Relaxed surfaces of CsTa14W16Nb4S4 (P4/mmm)

Miller indices refer to the conventional cell with roughly a = 4.6 Å, c = 33.8 Å. A slab's termination, or an adsorbate's site, needn't be the most stable one. Unless it was free, the lattice is the bulk crystal's, which may come from another functional.

A (001) slab (2 Cs, 8 Nb, 8 S, 28 Ta and 32 W atoms), relaxed in r2SCAN:
78
Lattice="6.4769 0 0 0 6.4769 0 0 0 49.9396" pbc="T T F"
Cs 0 0 8.349
S 1.615 1.615 10.958
S 4.862 1.615 10.958
S 1.615 4.862 10.958
S 4.862 4.862 10.958
Nb 3.238 0 12.018
Nb 0 3.238 12.018
Nb 3.238 3.238 12.003
Nb 0 0 12.078
Ta 1.624 1.624 13.744
Ta 4.853 1.624 13.744
Ta 1.624 4.853 13.744
Ta 4.853 4.853 13.744
Ta 0 0 15.391
Ta 3.238 0 15.391
Ta 0 3.238 15.391
Ta 3.238 3.238 15.39
W 1.619 1.619 17.023
W 4.858 1.619 17.023
W 1.619 4.858 17.023
W 4.858 4.858 17.023
W 0 0 18.555
W 3.238 0 18.556
W 0 3.238 18.556
W 3.238 3.238 18.555
Ta 1.619 1.619 20.185
Ta 4.858 1.619 20.185
Ta 1.619 4.858 20.185
Ta 4.858 4.858 20.185
W 0 0 21.815
W 3.238 0 21.815
W 0 3.238 21.815
W 3.238 3.238 21.815
W 1.619 1.619 23.338
W 4.858 1.619 23.338
W 1.619 4.858 23.338
W 4.858 4.858 23.338
Ta 0 0 24.97
Ta 3.238 0 24.97
Ta 0 3.238 24.97
Ta 3.238 3.238 24.97
W 1.619 1.619 26.601
W 4.858 1.619 26.601
W 1.619 4.858 26.601
W 4.858 4.858 26.601
W 0 0 28.124
W 3.238 0 28.124
W 0 3.238 28.124
W 3.238 3.238 28.124
Ta 1.619 1.619 29.755
Ta 4.858 1.619 29.755
Ta 1.619 4.858 29.755
Ta 4.858 4.858 29.755
W 0 0 31.384
W 3.238 0 31.384
W 0 3.238 31.384
W 3.238 3.238 31.384
W 1.619 1.619 32.917
W 4.858 1.619 32.917
W 1.619 4.858 32.917
W 4.858 4.858 32.917
Ta 0 0 34.55
Ta 3.238 0 34.548
Ta 0 3.238 34.548
Ta 3.238 3.238 34.548
Ta 1.615 1.615 36.196
Ta 4.862 1.615 36.196
Ta 1.615 4.862 36.196
Ta 4.862 4.862 36.196
Nb 0 0 37.936
Nb 3.238 0 37.922
Nb 0 3.238 37.922
Nb 3.238 3.238 37.862
S 1.624 1.624 38.981
S 4.853 1.624 38.981
S 1.624 4.853 38.981
S 4.853 4.853 38.981
Cs 3.238 3.238 41.591

A (100) slab (3 Cs, 12 Nb, 12 S, 42 Ta and 48 W atoms), relaxed in r2SCAN with the first 39 atoms held:
117
Lattice="4.5799 0 0 0 33.5596 0 0 0 27.8296" pbc="T T F"
Ta 0 0 12.77
W 2.29 1.634 12.77
W 0 3.156 12.77
Ta 2.29 4.788 12.77
W 0 6.419 12.77
W 2.29 7.95 12.77
Ta 0 9.586 12.77
Ta 2.29 11.231 12.77
Nb 0 12.92 12.77
S 2.29 14.027 12.77
Cs 0 16.78 12.77
S 2.29 19.533 12.77
Nb 0 20.64 12.77
Ta 2.29 22.329 12.77
Ta 0 23.974 12.77
W 2.29 25.61 12.77
W 0 27.141 12.77
Ta 2.29 28.772 12.77
W 0 30.403 12.77
W 2.29 31.926 12.77
Ta 2.29 0 15.06
W 0 1.634 15.06
W 2.29 3.156 15.06
Ta 0 4.788 15.06
W 2.29 6.418 15.06
W 0 7.95 15.06
Ta 2.29 9.583 15.06
Ta 0 11.231 15.06
Nb 2.29 12.959 15.06
S 0 14.027 15.06
S 0 19.533 15.06
Nb 2.29 20.601 15.06
Ta 0 22.329 15.06
Ta 2.29 23.977 15.06
W 0 25.61 15.06
W 2.29 27.141 15.06
Ta 0 28.772 15.06
W 2.29 30.404 15.06
W 0 31.926 15.06
S 2.29 13.42 7.717
S 2.29 20.14 7.717
Cs 0 16.78 7.969
Ta 2.29 10.891 8.081
Ta 2.29 22.669 8.081
Ta 0 0 8.236
Ta 2.29 4.697 8.238
Ta 0 9.366 8.204
Nb 0 12.539 8.201
Nb 0 21.02 8.201
Ta 0 24.194 8.204
Ta 2.29 28.862 8.238
W 2.29 1.618 8.323
W 0 3.092 8.325
W 0 6.316 8.318
W 2.29 7.761 8.318
W 2.29 25.798 8.318
W 0 27.244 8.318
W 0 30.468 8.325
W 2.29 31.942 8.323
Ta 0 11.13 10.431
Nb 2.29 12.882 10.376
S 0 13.926 10.354
S 0 19.634 10.354
Nb 2.29 20.678 10.376
Ta 0 22.43 10.431
Ta 2.29 0 10.505
W 0 1.61 10.503
W 2.29 3.142 10.505
Ta 0 4.748 10.509
W 2.29 6.35 10.513
W 0 7.897 10.501
Ta 2.29 9.496 10.491
Ta 2.29 24.064 10.491
W 0 25.663 10.501
W 2.29 27.21 10.513
Ta 0 28.811 10.509
W 2.29 30.418 10.505
W 0 31.95 10.503
Ta 0 0 17.323
W 2.29 1.608 17.326
W 0 3.139 17.324
Ta 2.29 4.742 17.32
W 0 6.342 17.316
W 2.29 7.886 17.327
Ta 0 9.486 17.335
Ta 0 24.074 17.335
W 2.29 25.673 17.327
W 0 27.217 17.316
Ta 2.29 28.817 17.32
W 0 30.421 17.324
W 2.29 31.952 17.326
Ta 2.29 11.117 17.402
Nb 0 12.842 17.434
Nb 0 20.718 17.434
Ta 2.29 22.443 17.402
S 2.29 13.899 17.494
S 2.29 19.66 17.494
Cs 0 16.78 18.691
W 0 1.615 19.507
W 2.29 3.086 19.506
W 2.29 6.301 19.514
W 0 7.743 19.511
W 0 25.816 19.511
W 2.29 27.259 19.514
W 2.29 30.473 19.506
W 0 31.945 19.507
Ta 2.29 0 19.595
Ta 0 4.687 19.593
Ta 2.29 9.341 19.629
Nb 2.29 12.519 19.639
Nb 2.29 21.041 19.639
Ta 2.29 24.218 19.629
Ta 0 28.872 19.593
Ta 0 10.854 19.751
Ta 0 22.706 19.751
S 0 13.348 20.116
S 0 20.212 20.116

A (101) slab (3 Cs, 12 Nb, 12 S, 42 Ta and 48 W atoms), relaxed in r2SCAN with the first 57 atoms held:
117
Lattice="4.5799 0 0 0 33.8706 0 0 0 31.5177" pbc="T T F"
W 2.29 0.38 12.576
S 0 18.425 12.728
W 0 1.889 12.782
Nb 2.29 19.483 12.872
Ta 2.29 3.505 13.003
Ta 0 21.195 13.106
W 0 5.121 13.223
Ta 2.29 22.827 13.329
W 2.29 6.639 13.43
W 0 24.445 13.549
Ta 0 8.259 13.652
W 2.29 25.963 13.757
Ta 2.29 9.889 13.874
Ta 0 27.579 13.977
Nb 0 11.563 14.102
W 2.29 29.195 14.198
S 2.29 12.659 14.252
W 0 30.704 14.403
Cs 0 15.387 14.624
Ta 2.29 32.322 14.624
W 0 0.071 14.845
S 2.29 18.115 14.997
W 2.29 1.579 15.051
Nb 0 19.212 15.146
Ta 0 3.196 15.272
Ta 2.29 20.885 15.375
W 2.29 4.811 15.492
Ta 0 22.515 15.597
W 0 6.329 15.699
W 2.29 24.136 15.818
Ta 2.29 7.947 15.92
W 0 25.653 16.025
Ta 0 9.58 16.143
Ta 2.29 27.269 16.246
Nb 2.29 11.292 16.377
S 0 12.35 16.521
W 0 28.886 16.467
W 2.29 30.394 16.672
Ta 0 32.013 16.893
W 2.29 33.632 17.114
W 0 1.27 17.32
S 0 17.805 17.266
Nb 2.29 18.863 17.41
Ta 2.29 2.886 17.541
Ta 0 20.575 17.644
W 0 4.502 17.761
Ta 2.29 22.208 17.866
W 2.29 6.019 17.968
W 0 23.826 18.087
Ta 0 7.64 18.189
W 2.29 25.344 18.294
Ta 2.29 9.27 18.412
Ta 0 26.959 18.515
Nb 0 10.943 18.64
W 2.29 28.576 18.735
S 2.29 12.04 18.79
W 0 30.084 18.941
S 0 19.801 7.822
Nb 2.29 20.545 8.394
Ta 0 22.218 8.508
Ta 2.29 23.695 8.833
W 0 25.263 9.167
W 2.29 26.691 9.36
Ta 0 28.303 9.501
W 2.29 29.88 9.805
Cs 0 16.025 10.028
W 0 31.34 10.002
Ta 2.29 32.961 10.131
S 2.29 18.864 10.334
W 0 0.689 10.428
Nb 0 19.94 10.529
W 2.29 2.159 10.628
Ta 0 3.777 10.77
Ta 2.29 21.632 10.8
W 2.29 5.39 11.062
Ta 0 23.238 11.089
W 0 6.839 11.261
W 2.29 24.82 11.312
Ta 2.29 8.456 11.403
Ta 0 9.998 11.494
W 0 26.349 11.531
S 0 12.554 11.554
Ta 2.29 27.937 11.744
Nb 2.29 11.639 11.888
W 0 29.528 11.957
W 2.29 31.048 12.161
Ta 0 32.645 12.377
Ta 2.29 31.688 19.141
W 0 33.284 19.356
W 2.29 0.933 19.56
Nb 0 18.866 19.633
Cs 0 14.896 19.665
Ta 0 2.522 19.773
W 2.29 4.109 19.985
S 2.29 17.933 19.975
Ta 2.29 20.485 20.023
Ta 0 22.015 20.115
W 0 5.633 20.206
W 2.29 23.631 20.257
Ta 2.29 7.215 20.43
W 0 25.077 20.456
Ta 0 8.818 20.733
Ta 2.29 26.688 20.749
W 0 28.305 20.891
Nb 2.29 10.526 20.99
W 2.29 29.774 21.089
S 0 11.511 21.172
Ta 0 31.371 21.387
W 2.29 32.992 21.515
W 0 0.58 21.713
Ta 2.29 2.154 22.017
W 0 3.762 22.158
W 2.29 5.188 22.351
Ta 0 6.747 22.693
Ta 2.29 8.216 23.015
Nb 0 9.904 23.147
S 2.29 10.59 23.746

A (101) slab (5 Cs, 20 Nb, 20 S, 70 Ta and 80 W atoms), relaxed in r2SCAN with the first 57 atoms held:
195
Lattice="4.5799 0 0 0 33.8706 0 0 0 40.5933" pbc="T T F"
W 2.29 33.632 17.114
W 0 1.27 17.32
S 0 17.805 17.266
Nb 2.29 18.863 17.41
Ta 2.29 2.886 17.541
Ta 0 20.575 17.644
W 0 4.502 17.761
Ta 2.29 22.208 17.866
W 2.29 6.019 17.968
W 0 23.826 18.087
Ta 0 7.64 18.189
W 2.29 25.344 18.294
Ta 2.29 9.27 18.412
Ta 0 26.959 18.515
Nb 0 10.943 18.64
W 2.29 28.576 18.735
S 2.29 12.04 18.79
W 0 30.084 18.941
Cs 0 14.768 19.162
Ta 2.29 31.703 19.162
W 0 33.322 19.383
S 2.29 17.496 19.534
W 2.29 0.96 19.589
Nb 0 18.592 19.684
Ta 0 2.576 19.81
Ta 2.29 20.266 19.912
W 2.29 4.192 20.03
Ta 0 21.896 20.135
W 0 5.71 20.237
W 2.29 23.516 20.356
Ta 2.29 7.328 20.458
W 0 25.034 20.563
Ta 0 8.96 20.681
Ta 2.29 26.65 20.784
Nb 2.29 10.672 20.914
W 0 28.266 21.004
S 0 11.73 21.059
W 2.29 29.775 21.21
Ta 0 31.394 21.431
W 2.29 33.012 21.652
S 0 17.186 21.803
W 0 0.65 21.858
Nb 2.29 18.244 21.948
Ta 2.29 2.267 22.079
Ta 0 19.956 22.181
W 0 3.883 22.299
Ta 2.29 21.589 22.404
W 2.29 5.4 22.506
W 0 23.207 22.625
Ta 0 7.02 22.727
W 2.29 24.724 22.832
Ta 2.29 8.651 22.95
Ta 0 26.34 23.053
Nb 0 10.324 23.178
S 2.29 11.421 23.328
W 2.29 27.957 23.273
W 0 29.465 23.479
S 0 19.923 7.663
Nb 2.29 20.63 8.294
Ta 0 22.307 8.46
Ta 2.29 23.758 8.844
W 0 25.306 9.208
W 2.29 26.723 9.427
Ta 0 28.312 9.572
Cs 0 16.067 9.831
W 2.29 29.867 9.881
S 2.29 18.847 10.13
W 0 31.319 10.075
Ta 2.29 32.927 10.195
Nb 0 19.968 10.341
W 0 0.64 10.496
W 2.29 2.098 10.69
Ta 2.29 21.665 10.744
Ta 0 3.692 10.811
W 2.29 5.271 11.096
Ta 0 23.263 11.084
W 0 6.702 11.275
S 0 12.374 11.304
Ta 2.29 8.3 11.353
Ta 0 9.826 11.4
W 2.29 24.834 11.355
W 0 26.359 11.601
Nb 2.29 11.465 11.71
Ta 2.29 27.937 11.83
W 0 29.522 12.04
W 2.29 31.034 12.241
Ta 0 32.621 12.45
S 0 18.472 12.474
Nb 2.29 19.488 12.637
W 2.29 0.338 12.656
W 0 1.852 12.858
Ta 0 21.191 13.013
Ta 2.29 3.441 13.075
W 0 5.025 13.281
Ta 2.29 22.824 13.323
W 2.29 6.56 13.464
Ta 0 8.147 13.637
W 0 24.443 13.584
Ta 2.29 9.775 13.771
W 2.29 25.967 13.828
Nb 0 11.497 13.872
S 2.29 12.586 13.992
Ta 0 27.579 14.066
W 2.29 29.193 14.284
Cs 0 15.364 14.5
W 0 30.703 14.483
Ta 2.29 32.311 14.696
W 0 0.053 14.902
S 2.29 18.175 14.875
Nb 0 19.212 15.022
W 2.29 1.564 15.101
Ta 0 3.176 15.322
Ta 2.29 20.861 15.329
W 2.29 4.791 15.53
Ta 0 22.488 15.576
W 0 6.318 15.719
W 2.29 24.114 15.827
Ta 2.29 7.943 15.923
Ta 0 9.584 16.086
W 0 25.633 16.053
Nb 2.29 11.295 16.261
Ta 2.29 27.26 16.286
S 0 12.301 16.366
W 0 28.881 16.507
W 2.29 30.393 16.712
Ta 0 32.011 16.929
Ta 2.29 31.085 23.663
Cs 0 14.153 23.908
W 0 32.703 23.88
W 2.29 0.343 24.085
S 2.29 16.934 24.232
Ta 0 1.965 24.306
Nb 0 17.966 24.342
W 2.29 3.592 24.54
Ta 2.29 19.644 24.504
Ta 0 21.282 24.669
W 0 5.113 24.767
W 2.29 22.91 24.873
Ta 2.29 6.738 25.021
W 0 24.435 25.063
Ta 0 8.367 25.269
Ta 2.29 26.051 25.271
W 0 27.661 25.492
Nb 2.29 10.051 25.572
S 0 11.059 25.722
W 2.29 29.172 25.691
Ta 0 30.783 25.896
W 2.29 32.391 26.109
W 0 0.03 26.308
Ta 2.29 1.644 26.526
S 0 16.637 26.6
Nb 2.29 17.696 26.721
W 0 3.257 26.766
Ta 0 19.455 26.816
W 2.29 4.78 27.01
Ta 2.29 21.085 26.951
W 0 22.668 27.127
Ta 0 6.4 27.276
W 2.29 24.204 27.311
Ta 0 25.786 27.517
Ta 2.29 8.03 27.586
W 2.29 27.373 27.735
Nb 0 9.706 27.926
W 0 28.886 27.937
S 2.29 10.757 28.109
Ta 2.29 30.472 28.143
W 0 32.057 28.351
W 2.29 33.569 28.551
Ta 0 1.28 28.76
Nb 0 17.797 28.876
W 2.29 2.856 28.99
Cs 0 13.728 28.993
W 0 4.377 29.24
Ta 2.29 19.414 29.187
Ta 0 20.933 29.236
S 2.29 16.861 29.287
W 2.29 22.529 29.316
Ta 2.29 5.946 29.513
W 0 23.958 29.497
Ta 2.29 25.534 29.784
Ta 0 7.546 29.868
W 0 27.126 29.903
W 2.29 28.583 30.097
Nb 2.29 9.254 30.238
S 0 10.259 30.436
Ta 0 30.164 30.398
W 2.29 31.77 30.518
W 0 33.22 30.712
Ta 2.29 0.901 31.021
W 0 2.484 31.168
W 2.29 3.898 31.386
Ta 0 5.437 31.76
Ta 2.29 6.881 32.139
Nb 0 8.561 32.325
S 2.29 9.231 32.957

A (201) slab (5 Cs, 20 Nb, 20 S, 70 Ta and 80 W atoms), relaxed in r2SCAN with the first 72 atoms held:
195
Lattice="4.5799 0 0 0 67.2752 0 0 0 27.6157" pbc="T T F"
W 2.29 1.318 11.728
W 0 34.956 11.728
W 0 2.837 11.832
W 2.29 36.475 11.832
Ta 2.29 4.465 11.943
Ta 0 38.103 11.943
W 0 6.092 12.054
W 2.29 39.729 12.054
W 2.29 7.62 12.158
W 0 41.257 12.158
Ta 0 9.252 12.269
Ta 2.29 42.887 12.269
Ta 2.29 10.893 12.381
Ta 0 44.531 12.381
Nb 0 12.578 12.496
Nb 2.29 46.255 12.499
S 2.29 13.682 12.572
S 0 47.32 12.572
Cs 0 16.429 12.759
S 2.29 19.176 12.947
S 0 52.814 12.947
Nb 0 20.28 13.022
Nb 2.29 53.879 13.019
Ta 2.29 21.965 13.137
Ta 0 55.603 13.137
Ta 0 23.607 13.249
Ta 2.29 57.247 13.249
W 2.29 25.238 13.36
W 0 58.876 13.36
W 0 26.766 13.465
W 2.29 60.404 13.465
Ta 2.29 28.393 13.576
Ta 0 62.031 13.576
W 0 30.021 13.687
W 2.29 63.659 13.687
W 2.29 31.54 13.79
W 0 65.177 13.79
Ta 0 33.17 13.902
Ta 2.29 66.808 13.902
W 0 1.162 14.013
W 2.29 34.8 14.013
W 2.29 2.681 14.116
W 0 36.319 14.116
Ta 0 4.309 14.227
Ta 2.29 37.947 14.227
W 2.29 5.936 14.338
W 0 39.574 14.339
W 0 7.464 14.443
W 2.29 41.102 14.443
Ta 2.29 9.093 14.554
Ta 0 42.733 14.554
Ta 0 10.737 14.666
Ta 2.29 44.375 14.666
Nb 2.29 12.461 14.784
Nb 0 46.06 14.781
S 0 13.526 14.856
S 2.29 47.164 14.856
Cs 0 49.911 15.044
S 0 19.02 15.231
S 2.29 52.658 15.231
Nb 2.29 20.085 15.304
Nb 0 53.762 15.307
Ta 0 21.809 15.422
Ta 2.29 55.447 15.422
Ta 2.29 23.453 15.534
Ta 0 57.088 15.534
W 0 25.082 15.645
W 2.29 58.72 15.645
W 2.29 26.61 15.749
W 0 60.248 15.749
Ta 0 28.237 15.86
Ta 2.29 61.875 15.86
S 2.29 20.15 7.95
Cs 0 17.29 7.967
S 0 53.875 7.962
Nb 0 21.046 8.487
Ta 2.29 22.671 8.477
Nb 2.29 54.663 8.474
Ta 0 56.335 8.481
Ta 0 24.168 8.702
Ta 2.29 57.825 8.699
W 2.29 25.756 8.931
W 0 59.409 8.932
W 0 27.196 9.026
W 2.29 60.844 9.025
Ta 2.29 28.804 9.059
Ta 0 62.452 9.058
W 0 30.399 9.26
W 2.29 64.042 9.259
W 2.29 31.872 9.357
Ta 0 33.5 9.373
W 0 65.513 9.357
Ta 2.29 67.143 9.372
W 0 1.488 9.564
W 2.29 35.123 9.565
W 2.29 2.972 9.663
Ta 0 4.593 9.692
W 0 36.607 9.664
Ta 2.29 38.229 9.691
W 2.29 6.212 9.87
S 0 13.375 9.892
W 0 39.847 9.872
S 2.29 47.007 9.887
W 0 7.665 9.974
Ta 2.29 9.289 10.005
Ta 0 10.823 9.994
W 2.29 41.3 9.974
Ta 0 42.923 10.005
Ta 2.29 44.45 9.999
Cs 0 50.122 10.072
Nb 2.29 12.487 10.279
Nb 0 46.094 10.28
S 2.29 53.125 10.532
S 0 19.477 10.551
Nb 2.29 20.498 10.63
Nb 0 54.171 10.656
Ta 0 22.242 10.819
Ta 2.29 55.886 10.808
Ta 2.29 23.862 10.986
Ta 0 57.508 10.991
W 0 25.456 11.106
W 2.29 59.103 11.107
W 2.29 26.997 11.223
W 0 60.641 11.224
Ta 0 28.601 11.327
Ta 2.29 62.244 11.328
W 2.29 30.204 11.432
W 0 63.844 11.433
W 0 31.734 11.533
W 2.29 65.375 11.534
Ta 2.29 33.342 11.637
Ta 0 66.981 11.637
W 2.29 29.851 15.948
W 0 63.49 15.948
W 0 31.383 16.05
W 2.29 65.023 16.05
Ta 2.29 32.993 16.158
Ta 0 66.633 16.159
W 2.29 0.966 16.266
W 0 34.599 16.266
W 0 2.496 16.37
W 2.29 36.128 16.369
Ta 2.29 4.096 16.475
Ta 0 37.726 16.475
W 0 5.699 16.58
W 2.29 39.329 16.579
W 2.29 7.237 16.696
W 0 40.862 16.697
Ta 0 8.833 16.813
Ta 2.29 42.456 16.815
Ta 2.29 10.455 16.995
Ta 0 44.073 17.013
Nb 0 12.169 17.148
Nb 2.29 45.799 17.155
S 2.29 13.216 17.272
S 0 46.774 17.264
Nb 0 20.245 17.522
Nb 2.29 53.872 17.53
Cs 0 16.22 17.745
Ta 2.29 21.888 17.805
Ta 0 23.417 17.798
W 2.29 25.038 17.828
Ta 0 55.55 17.814
Ta 2.29 57.066 17.802
W 0 58.685 17.831
S 2.29 19.332 17.918
W 0 26.492 17.934
S 0 53.035 17.906
W 2.29 60.134 17.934
Ta 2.29 28.108 18.108
W 0 29.732 18.126
Ta 0 61.752 18.107
W 2.29 63.373 18.125
W 2.29 31.208 18.219
W 0 64.85 18.219
W 0 0.823 18.441
Ta 0 32.824 18.421
W 2.29 34.455 18.441
Ta 2.29 66.47 18.42
W 2.29 2.295 18.542
W 0 35.924 18.543
Ta 0 3.887 18.745
Ta 2.29 37.512 18.746
W 2.29 5.495 18.777
W 0 39.118 18.779
W 0 6.931 18.871
W 2.29 40.551 18.874
Ta 2.29 8.515 19.103
Ta 0 42.127 19.113
Ta 0 10.006 19.323
Nb 2.29 11.679 19.33
Ta 2.29 43.607 19.333
Nb 0 45.299 19.353
S 0 12.466 19.842
S 2.29 46.026 19.893

A (201) slab (5 Cs, 20 Nb, 20 S, 70 Ta and 80 W atoms), relaxed in r2SCAN with the first 72 atoms held:
195
Lattice="4.5799 0 0 0 67.2752 0 0 0 27.8031" pbc="T T F"
W 2.29 5.936 11.866
W 0 39.574 11.866
W 0 7.464 11.971
W 2.29 41.102 11.971
Ta 2.29 9.093 12.082
Ta 0 42.733 12.082
Ta 0 10.737 12.194
Ta 2.29 44.375 12.194
Nb 2.29 12.461 12.312
Nb 0 46.06 12.309
S 0 13.526 12.384
S 2.29 47.164 12.384
Cs 0 49.911 12.572
S 0 19.02 12.759
Nb 2.29 20.085 12.832
S 2.29 52.658 12.759
Nb 0 53.762 12.835
Ta 0 21.809 12.95
Ta 2.29 55.447 12.95
Ta 2.29 23.453 13.062
Ta 0 57.088 13.062
W 0 25.082 13.173
W 2.29 58.72 13.173
W 2.29 26.61 13.277
W 0 60.248 13.277
Ta 0 28.237 13.388
Ta 2.29 61.875 13.388
W 2.29 29.865 13.499
W 0 63.503 13.499
W 0 31.384 13.603
W 2.29 65.022 13.603
Ta 2.29 33.014 13.714
Ta 0 66.652 13.714
W 2.29 1.007 13.825
W 0 34.644 13.825
W 0 2.525 13.929
W 2.29 36.163 13.929
Ta 2.29 4.153 14.04
Ta 0 37.791 14.04
W 0 5.781 14.151
W 2.29 39.418 14.151
W 2.29 7.308 14.255
W 0 40.946 14.255
Ta 0 8.94 14.367
Ta 2.29 42.575 14.366
Ta 2.29 10.581 14.479
Ta 0 44.219 14.479
Nb 0 12.266 14.594
Nb 2.29 45.943 14.596
S 2.29 13.37 14.669
S 0 47.008 14.669
Cs 0 16.117 14.856
S 2.29 18.864 15.044
S 0 52.502 15.044
Nb 0 19.968 15.119
Nb 2.29 53.567 15.117
Ta 2.29 21.653 15.234
Ta 0 55.291 15.234
Ta 0 23.295 15.346
Ta 2.29 56.935 15.346
W 2.29 24.927 15.458
W 0 58.564 15.458
W 0 26.454 15.562
W 2.29 60.092 15.562
Ta 2.29 28.081 15.673
Ta 0 61.719 15.673
W 0 29.709 15.784
W 2.29 63.347 15.784
W 2.29 31.228 15.887
W 0 64.866 15.887
Ta 0 32.858 15.999
Ta 2.29 66.496 15.999
S 0 20.069 7.784
Nb 0 54.653 8.233
Nb 2.29 20.863 8.289
Ta 0 22.535 8.291
Ta 2.29 56.138 8.351
Ta 2.29 24.026 8.514
Ta 0 57.666 8.494
W 0 25.611 8.747
W 2.29 59.271 8.744
W 2.29 27.051 8.838
W 0 60.695 8.841
Ta 0 28.66 8.876
Ta 2.29 62.295 8.87
W 2.29 30.252 9.073
W 0 63.899 9.07
W 0 31.723 9.175
Ta 2.29 33.355 9.196
W 2.29 65.364 9.175
Ta 0 66.991 9.196
W 2.29 1.341 9.398
W 0 34.973 9.398
W 0 2.816 9.499
Ta 2.29 4.434 9.514
W 2.29 36.449 9.498
Ta 0 38.068 9.515
W 0 6.049 9.692
S 2.29 13.214 9.699
W 2.29 39.682 9.69
S 0 46.788 9.709
W 2.29 7.505 9.786
Ta 0 9.129 9.819
Ta 2.29 10.656 9.812
Cs 0 16.335 9.846
W 0 41.135 9.784
Ta 2.29 42.754 9.814
Ta 0 44.271 9.802
Nb 0 12.301 10.094
Nb 2.29 45.948 10.086
S 0 53.129 10.247
S 2.29 19.324 10.35
Nb 0 20.375 10.467
Nb 2.29 54.092 10.483
Ta 2.29 22.092 10.618
Ta 0 55.763 10.618
Ta 0 23.712 10.801
Ta 2.29 57.354 10.795
W 2.29 25.307 10.919
W 0 58.96 10.914
W 0 26.846 11.035
W 2.29 60.489 11.033
Ta 2.29 28.449 11.14
Ta 0 62.094 11.14
W 0 30.051 11.246
W 2.29 63.693 11.244
W 2.29 31.579 11.35
W 0 65.22 11.35
Ta 0 33.187 11.457
Ta 2.29 66.829 11.459
W 0 1.16 11.568
W 2.29 34.796 11.569
W 2.29 2.694 11.672
W 0 36.33 11.671
Ta 0 4.305 11.777
Ta 2.29 37.94 11.777
W 0 0.813 16.086
W 2.29 34.453 16.087
W 2.29 2.343 16.186
W 0 35.983 16.186
Ta 0 3.939 16.288
Ta 2.29 37.582 16.289
W 2.29 5.541 16.392
W 0 39.184 16.392
W 0 7.075 16.509
W 2.29 40.722 16.509
Ta 2.29 8.669 16.628
Ta 0 42.316 16.625
Ta 0 10.287 16.823
Ta 2.29 43.939 16.807
Nb 2.29 12.013 16.967
Nb 0 45.653 16.96
S 0 12.996 17.076
S 2.29 46.702 17.083
Nb 2.29 20.06 17.328
Nb 0 53.731 17.332
S 0 19.141 17.613
W 0 24.913 17.641
Cs 0 49.697 17.556
Ta 2.29 55.374 17.617
Ta 0 56.901 17.61
W 2.29 58.518 17.641
Ta 0 21.749 17.691
Ta 2.29 23.354 17.671
W 2.29 26.366 17.745
S 2.29 52.814 17.715
W 0 59.972 17.742
Ta 0 27.979 17.926
Ta 2.29 61.594 17.923
W 2.29 29.59 17.958
W 0 63.218 17.951
W 0 31.071 18.054
W 2.29 64.699 18.053
W 2.29 0.678 18.269
Ta 2.29 32.687 18.25
W 0 34.32 18.271
Ta 0 66.319 18.251
W 0 2.146 18.361
W 2.29 35.79 18.359
Ta 2.29 3.731 18.562
W 0 5.335 18.592
Ta 0 37.378 18.562
W 2.29 38.983 18.592
W 2.29 6.768 18.687
W 0 40.419 18.683
Ta 0 8.344 18.926
Ta 2.29 42.002 18.917
Ta 2.29 9.826 19.145
Ta 0 43.492 19.135
Nb 2.29 45.163 19.14
Nb 0 11.509 19.16
S 2.29 21.533 19.353
S 2.29 12.252 19.707
S 0 45.953 19.652
Cs 0 19.651 20.937

A (101) slab (3 Cs, 12 Nb, 12 S, 42 Ta and 48 W atoms), relaxed in r2SCAN with the first 41 atoms held:
117
Lattice="4.5799 0 0 0 33.8706 0 0 0 29.7725" pbc="T T F"
W 2.29 31.632 12.507
Ta 0 33.251 12.728
W 2.29 1 12.949
S 0 19.044 13.1
W 0 2.508 13.155
Nb 2.29 20.102 13.244
Ta 2.29 4.125 13.375
Ta 0 21.814 13.478
W 0 5.741 13.596
Ta 2.29 23.447 13.701
W 2.29 7.258 13.803
W 0 25.065 13.922
Ta 0 8.878 14.024
W 2.29 26.582 14.129
Ta 2.29 10.509 14.246
Ta 0 28.198 14.349
Nb 0 12.182 14.475
S 2.29 13.278 14.624
W 2.29 29.815 14.57
W 0 31.323 14.776
Cs 0 16.006 14.997
Ta 2.29 32.942 14.997
W 0 0.69 15.218
W 2.29 2.198 15.423
S 2.29 18.734 15.369
Nb 0 19.831 15.519
Ta 0 3.815 15.644
Ta 2.29 21.504 15.747
W 2.29 5.431 15.865
Ta 0 23.135 15.969
W 0 6.948 16.072
W 2.29 24.755 16.191
Ta 2.29 8.566 16.292
W 0 26.272 16.398
Ta 0 10.199 16.515
Ta 2.29 27.888 16.618
Nb 2.29 11.911 16.749
W 0 29.505 16.839
S 0 12.969 16.893
W 2.29 31.013 17.045
Ta 0 32.632 17.266
S 0 20.385 8.184
Ta 0 0.093 8.438
W 2.29 1.679 8.586
W 0 3.094 8.774
Nb 2.29 21.126 8.769
Ta 2.29 4.714 8.887
Ta 0 22.797 8.885
W 0 6.269 9.176
Ta 2.29 24.283 9.209
W 2.29 7.697 9.369
Ta 0 9.299 9.473
S 2.29 13.375 9.523
W 0 25.856 9.539
Ta 2.29 10.822 9.553
W 2.29 27.277 9.726
Nb 0 12.43 9.898
Cs 0 16.52 9.928
Ta 0 28.873 9.862
W 2.29 30.444 10.129
W 0 31.892 10.312
Ta 2.29 33.497 10.381
W 0 1.271 10.718
S 2.29 19.473 10.712
W 2.29 2.798 10.915
Nb 0 20.53 10.903
Ta 0 4.401 11.138
Ta 2.29 22.232 11.175
W 2.29 5.988 11.355
Ta 0 23.84 11.462
W 0 7.523 11.551
W 2.29 25.42 11.683
Ta 2.29 9.108 11.757
Ta 0 10.732 11.919
W 0 26.949 11.903
Nb 2.29 12.472 12.096
Ta 2.29 28.537 12.114
S 0 13.506 12.214
W 0 30.125 12.325
W 2.29 0.364 17.464
W 0 1.883 17.665
S 0 18.507 17.773
Ta 2.29 3.478 17.876
Nb 2.29 19.544 17.895
W 0 5.064 18.088
Ta 0 21.279 18.077
Ta 2.29 22.902 18.234
W 2.29 6.59 18.311
W 0 24.49 18.44
Ta 0 8.172 18.532
W 2.29 26.025 18.635
Ta 2.29 9.779 18.82
Ta 0 27.62 18.852
Nb 0 11.48 19.087
W 2.29 29.215 19.058
S 2.29 12.535 19.28
W 0 30.771 19.348
Ta 2.29 32.376 19.503
W 0 0.112 19.647
W 2.29 1.561 19.82
Cs 0 15.489 20.042
Ta 0 3.14 20.122
Nb 0 19.581 20.101
W 2.29 4.731 20.263
Ta 2.29 21.194 20.439
W 0 6.164 20.453
S 2.29 18.648 20.47
Ta 0 22.715 20.532
W 2.29 24.309 20.616
Ta 2.29 7.733 20.788
W 0 25.717 20.817
Ta 0 9.21 21.112
Ta 2.29 27.319 21.084
Nb 2.29 10.883 21.226
W 0 28.884 21.189
W 2.29 30.26 21.31
S 0 11.624 21.807
